Relaxed structures: amorphous SiO2/HfO2 with an oxide layer of 75% U and 25% Ac

Each slab has the added oxide between SiO2 below and HfO2 above. Learned potentials melted, quenched and relaxed it. DFT then relaxed only its middle, for up to 12 steps.

A slab (Ac2Hf24O117Si24U6), relaxed in r2SCAN:
173
Lattice="10.5 0 0 0 10.5 0 0 0 31" pbc="T T F"
O 2.17 0.05 5.528
O 9.89 1.242 5.487
O 4.675 0.869 5.553
O 7.197 1.579 5.73
O 4.207 8.718 5.889
O 5.341 3.475 6.008
Si 0.76 0.581 6.18
Si 3.661 10.243 6.157
Si 5.706 1.906 6.273
O 4.379 6.017 6.267
O 2.787 3.875 6.369
Si 8.631 1.666 6.48
Si 4.265 4.461 6.722
Si 4.683 7.5 6.88
O 0.191 9.733 6.887
O 0.354 4.46 7.038
O 1.183 1.843 7.105
O 8.65 3.185 7.069
O 6.298 7.531 7.141
Si 1.56 3.396 7.317
O 8.454 5.859 7.444
O 8.646 0.603 7.723
Si 9.352 4.511 7.673
O 3.704 10.429 7.783
O 5.608 1.663 7.89
Si 7.62 7.162 8.028
O 8.622 8.437 8.025
Si 9.533 9.768 8.029
O 3.813 7.754 8.235
O 4.452 4.374 8.346
Si 4.726 0.668 8.813
O 2.054 3.38 8.862
O 9.582 4.357 9.269
O 5.693 10.045 9.448
O 7.321 6.764 9.532
O 10.206 9.994 9.477
Si 4.618 3.464 9.708
O 4.193 1.832 9.83
O 2.287 6.008 9.753
Si 3.479 7.157 9.774
O 6.139 3.631 10.243
Si 2.083 4.419 10.158
O 4.844 6.418 10.209
O 9.768 1.933 10.416
Si 9.784 3.535 10.633
Si 9.599 0.346 10.72
Si 6.291 6.847 10.744
O 3.521 3.98 10.831
O 8.031 10.394 10.82
Si 6.496 9.92 10.871
O 3.227 8.238 11.003
O 0.783 4.075 11.083
O 6.295 8.366 11.303
O 8.512 3.859 11.593
Si 6.893 4.083 11.64
O 5.691 0.534 11.736
O 6.687 5.704 11.813
O 10.402 10.491 12.047
O 8.748 7.146 12.344
O 2.367 0.924 12.581
Si 3.25 8.435 12.676
U 4.389 1.665 12.789
O 6.173 3.318 12.836
O 1.751 8.918 13.121
Si 1.138 10.464 13.104
O 4.259 9.557 13.333
O 3.575 7.003 13.392
O 7.016 9.132 13.653
O 3.711 2.919 13.881
U 8.003 7.054 13.961
O 5.709 1.272 14.3
O 5.864 5.955 14.332
O 0.554 0.193 14.578
O 10.188 6.852 14.621
Si 4.383 6.482 14.738
O 8.463 5.038 15.024
U 5.866 9.718 15.051
O 0.48 4.151 15.194
Ac 6.124 3.721 15.437
Si 10.016 5.421 15.423
O 3.671 5.286 15.571
O 7.553 7.629 15.631
O 4.567 7.83 15.677
O 2.124 1.788 15.927
Ac 0.79 8.799 16.128
O 7.551 10.38 16.05
O 4.714 0.1 16.248
U 0.466 2.355 16.452
O 9.319 2.9 16.877
O 10.316 6.036 16.941
O 9.929 0.246 17.063
O 4.154 2.827 17.108
O 2.738 9.55 17.325
O 5.501 5.069 17.499
Hf 3.465 4.666 17.559
Hf 3.395 1.024 17.651
O 2.932 6.794 17.727
O 6.053 8.953 17.766
O 1.494 4.061 17.873
O 9.324 8.274 17.909
U 4.346 8.088 18.003
U 8.21 10.276 18.023
O 7.183 1.492 18.088
Si 9.418 6.658 18.138
O 8.039 5.889 18.203
O 1.553 1.424 18.371
Hf 6.565 5.039 19.193
O 4.473 0.789 19.338
O 10.271 6.383 19.541
O 5.54 6.777 19.573
O 5.145 3.464 19.72
O 3.777 8.801 19.743
O 9.659 0.133 19.754
O 10.188 3.133 19.81
Hf 1.074 4.591 19.77
O 3.049 4.993 19.764
O 7.595 3.41 19.869
O 7.137 10.246 19.869
Hf 6.325 1.764 19.978
Hf 0.838 1.344 20.267
O 2 3.01 20.881
O 2.065 0.079 21.075
O 7.615 5.742 21.059
Hf 3.892 3.668 21.243
Hf 3.941 10.31 21.183
Hf 8.909 3.261 21.376
Hf 9.287 6.914 21.41
Hf 6.008 7.062 21.442
O 7.706 8.268 21.378
Hf 8.593 10.194 21.438
O 7.622 1.578 21.568
O 4.82 1.705 21.718
O 10.224 5.05 21.798
O 10.114 1.615 21.911
O 5.03 5.239 21.903
O 10.118 8.703 21.862
O 5.071 8.763 21.944
O 3.713 3.416 23.524
O 8.964 3.41 23.52
O 3.706 6.925 23.529
O 8.958 6.92 23.521
O 3.704 10.423 23.526
O 8.954 10.42 23.519
O 0.992 3.417 23.713
O 6.241 3.418 23.713
O 0.984 6.92 23.72
O 6.233 6.921 23.722
O 0.982 10.421 23.719
O 6.232 10.419 23.721
Hf 5.12 1.67 24.008
Hf 10.37 1.669 24.005
Hf 5.124 5.167 24.009
Hf 10.375 5.165 24.004
Hf 5.117 8.671 24.014
Hf 10.369 8.67 24.006
Hf 2.457 3.417 25.107
Hf 7.708 3.415 25.104
Hf 2.455 6.92 25.11
Hf 7.708 6.918 25.106
Hf 2.453 10.421 25.11
Hf 7.705 10.418 25.106
O 1.306 1.673 25.534
O 3.748 1.67 25.482
O 6.558 1.671 25.534
O 8.998 1.664 25.479
O 1.311 5.167 25.533
O 3.752 5.169 25.478
O 6.564 5.166 25.534
O 9.003 5.164 25.472
O 1.306 8.67 25.533
O 3.747 8.675 25.486
O 6.559 8.669 25.536
O 8.999 8.67 25.476

A slab (Ac2Hf24O117Si24U6), relaxed in r2SCAN:
173
Lattice="10.5 0 0 0 10.5 0 0 0 30" pbc="T T F"
O 2.688 8.373 5.035
O 8.114 7.74 5.132
O 5.634 8.903 5.074
O 8.917 5.226 5.367
O 0.233 7.231 5.356
O 9.83 2.774 5.579
O 2.514 5.866 5.704
Si 4.132 8.754 5.736
O 7.098 3.295 5.783
Si 9.237 6.753 5.795
O 1.936 1.716 5.855
Si 1.753 7.309 5.882
Si 7.04 8.724 5.878
O 4.581 2.198 6.044
O 4.945 4.82 6.025
Si 8.638 3.799 6.08
O 7.721 10.191 6.098
O 3.812 10.216 6.344
Si 0.407 1.832 6.406
Si 5.612 3.394 6.448
O 10.269 0.332 6.451
Si 3.354 1.25 6.556
Si 3.883 5.871 6.6
O 4.424 7.41 6.624
Si 8.854 0.055 7.21
O 9.16 6.843 7.417
O 6.888 8.104 7.4
O 1.863 7.658 7.501
O 8.757 3.938 7.707
O 0.353 2.418 7.945
O 3.043 1.366 8.124
O 8.46 1.379 8.06
O 5.71 3.415 8.053
O 3.432 5.638 8.155
Si 8.254 7.881 8.272
O 9.001 9.326 8.255
Si 9.342 2.672 8.538
Si 2.546 6.866 8.78
O 3.737 7.936 9.173
Si 2.63 2.298 9.475
Si 5.599 2.911 9.594
O 8.247 7.191 9.733
O 1.588 3.597 9.751
O 4.038 2.905 9.976
O 6.239 1.455 10.058
O 9.503 2.934 10.093
O 1.642 6.879 10.118
O 6.33 4.123 10.346
O 2.147 1.18 10.548
Si 4.584 8.047 10.524
O 5.45 9.417 10.455
O 5.558 6.752 10.636
Si 0.251 3.821 10.713
O 10.049 5.316 10.738
Si 6.316 0.142 11.046
Si 8.845 6.371 10.999
Si 6.04 5.371 11.335
O 7.822 10.049 11.375
O 10.213 0.665 11.631
Si 1.883 7.612 11.611
O 3.454 8.082 11.709
O 7.629 5.625 11.821
O 0.944 8.926 11.93
O 0.634 3.205 12.155
O 9.202 7.469 12.161
O 5.705 0.535 12.508
U 1.39 1.191 12.477
O 5.071 4.942 12.495
O 1.623 6.394 12.652
U 9.339 9.592 12.775
O 2.862 1.904 13.275
O 6.564 7.505 13.463
O 0.132 0.23 14.019
O 7.909 0.44 13.993
Si 6.277 0.451 14.023
U 7.933 6.568 14.197
O 8.915 8.507 14.442
Ac 4.762 3.904 14.492
O 7.123 4.889 14.592
O 9.831 5.583 14.57
Hf 1.277 6.248 14.553
O 1.268 8.179 14.684
O 5.534 1.605 14.877
O 5.776 9.627 14.869
O 2.975 5.424 15.253
O 2.8 10.316 15.423
Si 2.012 8.946 15.893
O 0.319 3.039 16.039
O 3.155 2.485 16.137
O 6.264 7.447 16.307
Si 6.246 9.057 16.301
Ac 9.445 0.671 16.387
O 3.146 7.931 16.433
U 4.04 0.943 16.634
U 9.661 4.389 16.608
O 8.36 2.92 16.651
O 0.948 5.937 16.834
O 8.311 5.952 16.837
O 0.875 9.431 16.933
O 5.172 5.131 16.953
O 7.559 9.687 16.984
Hf 3.249 6.093 17.148
O 5.157 9.686 17.41
O 5.391 2.121 17.456
U 6.532 6.132 18.064
O 2.828 0.363 18.53
O 2.549 4.835 18.61
O 10.412 0.648 18.683
O 10.195 4.497 18.697
O 7.605 4.388 18.779
O 2.267 7.675 18.838
O 10.187 7.778 18.829
O 7.821 0.991 18.865
O 4.705 6.744 18.894
O 7.322 7.819 18.899
Hf 0.964 9.493 19.008
Hf 6.518 2.662 19.092
Hf 0.861 6.117 19.093
Hf 6.556 9.889 19.13
O 5.451 1.077 19.836
O 5.148 3.977 19.762
O 4.876 9.252 20.195
Hf 3.355 4.18 20.336
Hf 3.58 7.78 20.347
Hf 3.622 0.58 20.35
Hf 9.256 0.932 20.379
Hf 9.015 4.304 20.435
Hf 8.899 7.768 20.426
O 10.162 9.536 20.631
O 10.129 2.651 20.666
O 10.187 6.047 20.728
O 2.679 2.387 20.772
O 2.349 9.459 20.787
O 7.623 9.536 20.808
O 7.582 2.64 20.857
O 2.473 6.011 20.866
O 7.648 6.063 20.853
O 3.56 0.762 22.513
O 8.809 0.763 22.512
O 3.555 4.271 22.51
O 8.806 4.264 22.513
O 3.561 7.764 22.511
O 8.81 7.766 22.51
O 1.033 0.765 22.708
O 6.283 0.764 22.704
O 1.03 4.264 22.708
O 6.28 4.265 22.707
O 1.036 7.767 22.702
O 6.285 7.766 22.709
Hf 2.146 2.515 22.997
Hf 7.397 2.515 22.996
Hf 2.149 6.016 22.994
Hf 7.397 6.015 22.996
Hf 2.152 9.516 22.996
Hf 7.402 9.515 22.997
Hf 4.817 0.763 24.094
Hf 10.064 0.763 24.096
Hf 4.809 4.265 24.094
Hf 10.06 4.264 24.096
Hf 4.814 7.765 24.096
Hf 10.067 7.765 24.092
O 0.71 2.514 24.523
O 3.52 2.521 24.465
O 5.96 2.513 24.519
O 8.769 2.516 24.469
O 0.71 6.015 24.517
O 3.517 6.018 24.471
O 5.959 6.014 24.521
O 8.77 6.018 24.467
O 0.717 9.513 24.519
O 3.525 9.514 24.47
O 5.966 9.516 24.522
O 8.776 9.516 24.47

A slab (Ac2Hf24O117Si24U6), relaxed in r2SCAN:
173
Lattice="10.5 0 0 0 10.5 0 0 0 31" pbc="T T F"
O 8.064 9.692 5.478
O 6.904 7.275 5.719
O 8.141 2.042 5.919
O 1.685 6.778 5.989
O 9.667 7.594 5.993
O 1.143 9.414 5.983
O 4.306 6.373 6.115
Si 8.178 8.204 6.183
O 1.596 1.596 6.297
O 2.412 4.269 6.357
Si 8.206 0.493 6.473
Si 0.683 7.931 6.517
Si 2.838 5.842 6.643
O 10.346 3.455 6.671
Si 5.647 7.048 6.771
Si 0.858 0.258 6.865
Si 1.409 3.101 6.93
O 9.749 0.4 6.987
Si 8.802 3.103 6.996
O 8.108 4.556 7.171
O 5.395 8.51 7.501
O 6.993 0.261 7.567
O 7.948 8.412 7.804
O 6.148 6.028 7.92
O 0.767 7.976 8.147
O 2.857 6.079 8.236
Si 6.639 9.309 8.236
O 8.52 2.298 8.392
O 1.36 10.481 8.387
O 1.627 2.932 8.517
Si 7.375 5.182 8.488
Si 0.899 9.18 9.238
O 8.372 6.161 9.322
O 6.852 3.969 9.422
Si 2.505 6.808 9.69
O 10.181 4.316 9.763
O 2.353 8.445 9.8
O 6.271 9.455 9.765
Si 8.817 1.849 9.947
O 10.411 1.828 9.866
Si 0.805 3.143 9.853
O 1.099 6.334 10.384
O 10.381 9.181 10.435
O 3.676 6.121 10.671
O 8.709 0.431 10.789
U 9.634 5.886 10.96
O 8.2 2.796 11.102
Si 6.994 3.878 11.059
O 1.686 3.205 11.182
Si 5.9 9.67 11.325
Si 10.087 10.389 11.498
O 5.996 0.763 11.63
O 4.325 9.269 11.587
O 0.969 0.743 11.717
O 5.648 3.323 11.78
O 7.597 5.21 11.773
O 3.539 1.62 11.873
Si 1.982 1.938 12.174
O 6.88 8.809 12.222
Si 5.069 1.883 12.301
Si 3.657 6.059 12.286
O 9.373 7.174 12.303
O 0.126 4.961 12.666
O 2.746 7.381 12.669
Si 3.508 8.831 12.904
O 9.949 9.773 12.993
O 5.055 6.029 13.114
O 2.87 4.948 13.221
O 2.263 9.758 13.401
O 1.763 2.261 13.722
Ac 7.147 7.245 13.786
O 5.127 1.81 13.934
Si 0.735 9.62 14.01
O 4.532 8.639 14.112
U 0.909 5.943 14.196
O 0.702 8.031 14.472
U 4.21 5.07 15.147
O 9.463 5.938 15.121
O 0.63 0.242 15.155
O 5.732 4.033 15.18
O 1.169 4.356 15.223
O 2.797 6.375 15.52
Hf 1.606 1.988 15.663
O 5.767 10.306 15.801
O 5.405 6.656 15.86
O 3.24 0.792 15.957
U 5.126 1.736 16.019
O 3.474 3.26 16.087
O 9.423 3.477 16.173
Ac 3.64 8.778 16.255
Si 9.313 5.053 16.488
O 7.495 8.257 16.566
O 7.016 1.948 16.697
O 1.265 8.826 17.031
O 7.848 5.331 17.083
O 8.772 0.112 17.331
O 0.508 1.602 17.423
Hf 6.898 9.953 17.429
Hf 6.61 6.743 17.506
Hf 9.026 2.142 17.55
O 10.39 5.505 17.627
O 5.135 0.858 18.071
O 5.151 5.259 18.119
O 5.387 8.486 18.092
U 0.213 9.775 18.227
O 9.656 7.9 18.57
Si 10.315 6.461 18.952
O 8.656 2.852 19.304
O 1.975 10.066 19.325
O 1.329 6.721 19.466
O 3.169 4.07 19.573
O 6.775 6.766 19.635
O 6.913 10.057 19.639
O 9.79 10.444 19.725
O 6.05 3.022 19.887
Hf 5.358 1.103 20.048
U 5.004 4.868 20.013
Hf 5.497 8.382 20.133
O 9.442 5.804 20.165
O 4.083 6.942 20.426
O 4.365 9.843 20.77
O 3.674 1.68 20.867
Hf 7.879 2.941 21.148
Hf 2.236 6.711 21.187
Hf 2.444 10.401 21.193
Hf 2.471 3.251 21.313
Hf 8.123 6.786 21.284
Hf 8.34 10.209 21.314
O 9.198 8.425 21.477
O 7.001 4.897 21.625
O 6.624 1.306 21.673
O 1.376 1.545 21.742
O 9.101 1.494 21.656
O 4.207 4.551 21.737
O 1.664 8.517 21.736
O 1.393 4.941 21.755
O 6.653 8.368 21.759
O 2.625 3.185 23.394
O 7.881 3.182 23.403
O 2.63 6.681 23.394
O 7.881 6.675 23.399
O 2.625 10.178 23.394
O 7.875 10.184 23.401
O 0.101 3.185 23.599
O 5.351 3.181 23.588
O 0.102 6.685 23.591
O 5.353 6.681 23.596
O 0.095 10.181 23.586
O 5.349 10.184 23.596
Hf 1.211 1.431 23.874
Hf 6.466 1.433 23.886
Hf 1.216 4.935 23.88
Hf 6.468 4.93 23.882
Hf 1.215 8.435 23.876
Hf 6.463 8.432 23.882
Hf 3.878 3.181 24.978
Hf 9.129 3.182 24.989
Hf 3.877 6.68 24.982
Hf 9.131 6.681 24.984
Hf 3.875 10.181 24.981
Hf 9.129 10.181 24.983
O 2.578 1.431 25.347
O 5.02 1.436 25.407
O 7.831 1.435 25.362
O 10.273 1.427 25.402
O 2.58 4.936 25.357
O 5.022 4.927 25.401
O 7.832 4.931 25.36
O 10.275 4.936 25.407
O 2.582 8.433 25.351
O 5.023 8.431 25.407
O 7.834 8.431 25.353
O 10.276 8.434 25.404

A slab (Ac2Hf24O117Si24U6), relaxed in r2SCAN:
173
Lattice="10.5 0 0 0 10.5 0 0 0 31" pbc="T T F"
O 3.106 8.949 5.422
O 0.48 10.253 5.451
O 5.95 8.423 5.573
O 4.925 0.256 5.902
O 8.492 9.428 6.01
Si 4.584 9.181 6.1
Si 1.683 9.349 6.145
O 8.967 1.576 6.151
O 7.892 6.78 6.248
Si 9.61 0.079 6.329
Si 7.364 8.308 6.417
O 0.907 7.991 6.538
O 6.48 2.259 6.665
O 8.209 4.13 6.841
O 10.202 5.732 6.961
Si 5.309 1.259 7.106
Si 8.014 2.541 7.073
Si 8.597 5.654 7.192
O 3.987 2.076 7.475
O 2.145 10.183 7.457
Si 0.682 6.831 7.617
O 4.511 8.769 7.694
O 10.131 0.107 7.887
O 2.105 6.207 7.988
O 7.072 8.589 8
Si 1.116 0.447 8.45
O 5.833 0.377 8.369
O 1.533 2.036 8.435
O 8.243 2.182 8.645
Si 5.747 9.278 8.639
Si 3.064 2.583 8.673
O 3.358 4.165 8.741
O 8.265 6.064 8.742
O 0.012 7.313 9.021
Si 2.675 5.5 9.308
Si 9.115 7.105 9.761
O 0.94 10.239 9.912
O 3.602 2.012 10.068
Si 8.15 1.888 10.246
O 3.547 6.54 10.19
O 8.973 8.706 10.221
O 5.534 8.844 10.158
O 1.507 4.92 10.295
O 9.154 0.713 10.695
Si 10.037 9.879 10.7
O 6.699 1.389 10.85
O 8.683 3.227 10.966
O 9.23 6.341 11.172
Si 3.778 2.425 11.618
Si 3.156 7.046 11.696
O 6.859 7.107 11.671
O 2.121 8.289 11.711
Si 5.817 8.332 11.67
Si 1.617 4.521 11.877
O 4.938 3.514 12.032
O 2.379 3.091 12.102
Si 5.957 0.797 12.194
O 4.341 0.998 12.181
O 10.492 9.655 12.274
O 0.127 4.349 12.422
Si 8.153 6.421 12.385
O 4.489 7.7 12.356
O 6.323 9.696 12.435
Si 9.174 3.631 12.476
O 2.538 5.75 12.488
O 7.973 4.817 12.814
Si 1.292 8.897 12.978
O 6.512 1.569 13.498
O 9.06 2.454 13.506
O 8.525 7.253 13.672
O 0.803 7.652 13.842
U 5.977 3.743 13.864
O 2.157 9.896 13.964
O 5.166 5.549 14.28
Ac 8.618 0.267 14.422
O 4.532 2.989 14.981
O 10.136 5.119 14.955
U 9.951 6.84 15.33
O 0.236 0.331 15.427
O 2.377 5.501 15.526
Si 1.71 10.199 15.547
O 6.844 3.68 15.587
U 3.811 6.512 15.792
O 9.331 8.501 15.821
O 5.108 7.712 16.241
O 1.791 8.632 16.2
O 2.389 0.642 16.686
O 8.2 0.947 16.671
O 8.171 6.329 16.817
Hf 5.286 3.132 16.917
O 5.182 1.141 17.214
O 4.648 5.057 17.175
O 0.093 6.808 17.732
Ac 10.456 1.378 17.81
O 6.963 9.117 17.898
O 3.132 6.8 18.029
O 3.494 3.01 18.124
O 3.674 9.351 18.056
Hf 7.015 0.741 18.192
O 10.329 9.3 18.15
O 10.103 3.598 18.258
U 8.57 7.302 18.344
U 1.519 8.392 18.326
O 6.678 2.907 18.452
Hf 3.581 0.929 18.561
U 5.223 8.32 18.703
Hf 3.438 4.867 18.947
O 6.455 6.859 18.968
O 1.815 0.053 19.373
O 8.476 0.722 19.523
O 5.356 10.498 19.58
O 1.679 5.143 19.919
O 8.627 5.526 19.904
O 8.77 8.15 19.95
Hf 10.385 4.026 20.092
O 5.062 4.859 20.062
O 1.678 7.888 20.161
Hf 7.014 3.866 20.282
O 4.36 7.705 20.37
O 3.554 1.692 20.473
O 0.853 2.354 20.48
O 8.756 3.024 20.945
O 6.333 2.312 21.235
Hf 1.686 0.778 21.307
Hf 5.092 0.771 21.534
Hf 8.514 1.069 21.507
Hf 5.259 6.335 21.628
Hf 1.424 6.431 21.646
Hf 8.611 6.746 21.669
O 6.811 7.584 21.736
O 10.306 0.176 21.928
O 6.882 5.042 22.002
O 10.409 5.091 21.995
O 10.346 7.622 21.969
O 6.919 10.419 22.042
O 3.332 5.632 22.08
O 3.352 10.279 22.098
O 1.603 1.085 23.692
O 5.104 1.085 23.696
O 8.604 1.086 23.696
O 1.605 6.337 23.701
O 5.104 6.333 23.699
O 8.607 6.337 23.698
O 1.607 3.809 23.891
O 5.106 3.806 23.892
O 8.607 3.809 23.896
O 1.607 9.058 23.894
O 5.107 9.056 23.89
O 8.605 9.058 23.892
Hf 3.357 4.923 24.181
Hf 6.857 4.921 24.181
Hf 10.357 4.924 24.183
Hf 3.358 10.17 24.176
Hf 6.857 10.172 24.179
Hf 10.355 10.172 24.177
Hf 1.606 2.334 25.278
Hf 5.106 2.334 25.282
Hf 8.606 2.334 25.282
Hf 1.605 7.587 25.286
Hf 5.106 7.585 25.282
Hf 8.605 7.586 25.283
O 3.356 1.039 25.647
O 10.356 1.039 25.649
O 6.857 1.038 25.653
O 3.356 3.48 25.706
O 6.855 3.48 25.708
O 10.359 3.48 25.706
O 3.357 6.289 25.654
O 6.856 6.289 25.652
O 10.355 6.291 25.657
O 3.357 8.731 25.707
O 6.854 8.731 25.707
O 10.355 8.733 25.706

A slab (Ac2Hf24O117Si24U6), relaxed in r2SCAN:
173
Lattice="10.5 0 0 0 10.5 0 0 0 30" pbc="T T F"
O 5.563 3.87 5.017
O 8.309 4.967 5.031
O 2.836 3.386 5.251
O 0.028 6.51 5.29
O 0.514 9.245 5.406
O 0.252 3.848 5.514
O 1.137 1.319 5.709
Si 7.028 4.199 5.719
Si 9.777 5.136 5.753
O 6.629 0.207 5.911
O 9.182 0.542 5.93
O 7.637 2.713 5.927
Si 4.324 3.213 5.893
O 4.456 1.588 6.022
Si 1.472 2.885 5.987
Si 0.607 7.782 6.121
O 4.326 9.26 6.07
Si 0.201 0.11 6.242
Si 7.81 1.194 6.427
O 2.194 7.564 6.439
Si 5.103 0.162 6.463
O 6.644 5.121 7.014
Si 3.623 8.075 7.01
O 4.559 6.758 7.223
O 4.365 4.037 7.316
O 9.522 5.233 7.34
O 10.154 7.907 7.444
O 1.792 2.909 7.579
Si 5.218 5.362 7.782
O 0.399 10.289 7.863
O 7.838 1.337 8.029
O 5.194 0.178 8.071
O 3.38 8.829 8.435
Si 10.381 8.952 8.676
Si 9.321 4.879 8.885
Si 1.636 3.568 9.105
Si 4.128 10.095 9.101
O 8.291 3.652 9.159
O 3.104 0.793 9.311
O 0.32 4.48 9.331
O 8.839 8.851 9.322
Si 8.139 2.06 9.442
O 5.366 5.291 9.361
O 2.881 4.5 9.63
O 8.744 6.184 9.642
O 0.765 8.712 9.989
O 1.461 2.382 10.182
Si 8.263 7.614 10.204
O 9.459 1.603 10.277
O 6.878 1.661 10.427
Si 4.137 5.155 10.423
O 6.611 7.684 10.358
O 4.796 9.694 10.501
Si 2.459 1.241 10.71
O 3.937 6.656 10.994
Si 0.78 9.322 11.524
O 1.959 10.425 11.477
O 4.699 4.24 11.637
O 3.52 1.886 11.704
O 8.716 7.749 11.743
U 5.24 8.138 11.785
Si 9.826 1.379 11.878
Si 6.916 1.356 12.009
O 10.002 10.25 11.957
Si 4.378 2.927 12.539
O 1.024 8.07 12.501
O 6.837 10.284 12.523
O 8.386 1.823 12.587
O 0.478 2.157 12.686
O 5.781 2.146 12.82
O 3.976 8.722 12.871
O 1.195 5.116 13.107
O 6.692 6.917 13.249
Si 8.292 7.397 13.267
O 7.305 4.169 13.54
O 3.629 3.441 13.868
O 4.046 6.231 13.883
O 9.42 6.473 13.898
U 1.066 6.691 14.129
O 8.246 8.76 14.145
Si 7.211 10.002 14.161
U 1.444 3.182 14.475
O 9.948 3.654 14.657
U 5.48 5.471 14.723
O 5.754 9.664 14.752
U 7.98 3.086 14.915
O 7.925 0.691 14.983
O 2.013 1.481 15.031
O 1.359 8.289 15.165
O 6.014 3.124 15.447
O 1.709 5.172 15.486
O 7.115 5.421 15.736
O 4.299 4.818 16.28
O 10.323 6.69 16.574
O 3.551 10.347 16.606
O 0.126 0.128 16.676
O 8.492 2.439 16.671
O 1.041 3.071 16.696
O 5.009 7.493 16.704
O 7.337 9.211 16.872
U 5.349 9.658 16.859
Hf 8.665 0.293 17.194
Hf 0.804 8.475 17.175
Hf 1.868 1.096 17.267
O 6.094 1.107 17.431
Hf 5.268 3.102 17.353
Hf 0.882 5.052 17.45
O 3.5 2.343 17.654
Ac 8.035 6.739 17.72
O 2.072 6.97 17.685
Hf 3.924 6.185 17.902
O 9.527 8.832 18.106
O 5.809 5.025 18.193
O 1.92 9.695 18.44
O 2.591 4.644 18.52
O 9.63 4.903 18.454
O 5.527 9.324 18.943
O 8.505 0.415 19.14
O 1.551 1.598 19.258
O 5.337 3.003 19.376
Hf 3.066 2.943 19.691
O 4.392 6.59 19.782
O 6.91 6.598 20.045
O 9.488 7.132 20.042
Hf 9.255 9.102 20.151
Ac 6.328 1.056 20.325
Hf 5.74 4.882 20.292
O 3.801 1.223 20.445
Hf 2.313 10.35 20.367
Hf 9.331 5.144 20.507
Hf 5.571 8.072 20.503
O 7.528 4.049 20.883
O 0.377 4.157 20.947
O 0.504 9.514 20.922
O 3.952 4.161 21.02
O 3.851 9.115 20.975
O 7.344 9.177 20.952
O 2.179 0.155 22.597
O 5.684 0.153 22.596
O 9.183 0.157 22.597
O 2.188 5.406 22.61
O 5.687 5.405 22.61
O 9.19 5.41 22.616
O 2.183 2.879 22.802
O 5.686 2.878 22.799
O 9.186 2.882 22.805
O 2.188 8.126 22.794
O 5.686 8.124 22.795
O 9.187 8.129 22.802
Hf 0.436 3.997 23.098
Hf 3.936 3.994 23.09
Hf 7.436 3.996 23.096
Hf 0.438 9.244 23.078
Hf 3.937 9.242 23.076
Hf 7.435 9.242 23.081
Hf 2.183 1.404 24.185
Hf 5.684 1.404 24.183
Hf 9.183 1.404 24.186
Hf 2.189 6.659 24.192
Hf 5.687 6.658 24.193
Hf 9.189 6.661 24.199
O 3.934 0.111 24.548
O 0.431 0.109 24.554
O 7.433 0.109 24.553
O 0.434 2.55 24.619
O 3.934 2.552 24.614
O 7.433 2.551 24.618
O 0.444 5.363 24.573
O 3.939 5.362 24.565
O 7.437 5.363 24.57
O 0.441 7.807 24.612
O 3.938 7.807 24.613
O 7.435 7.806 24.614
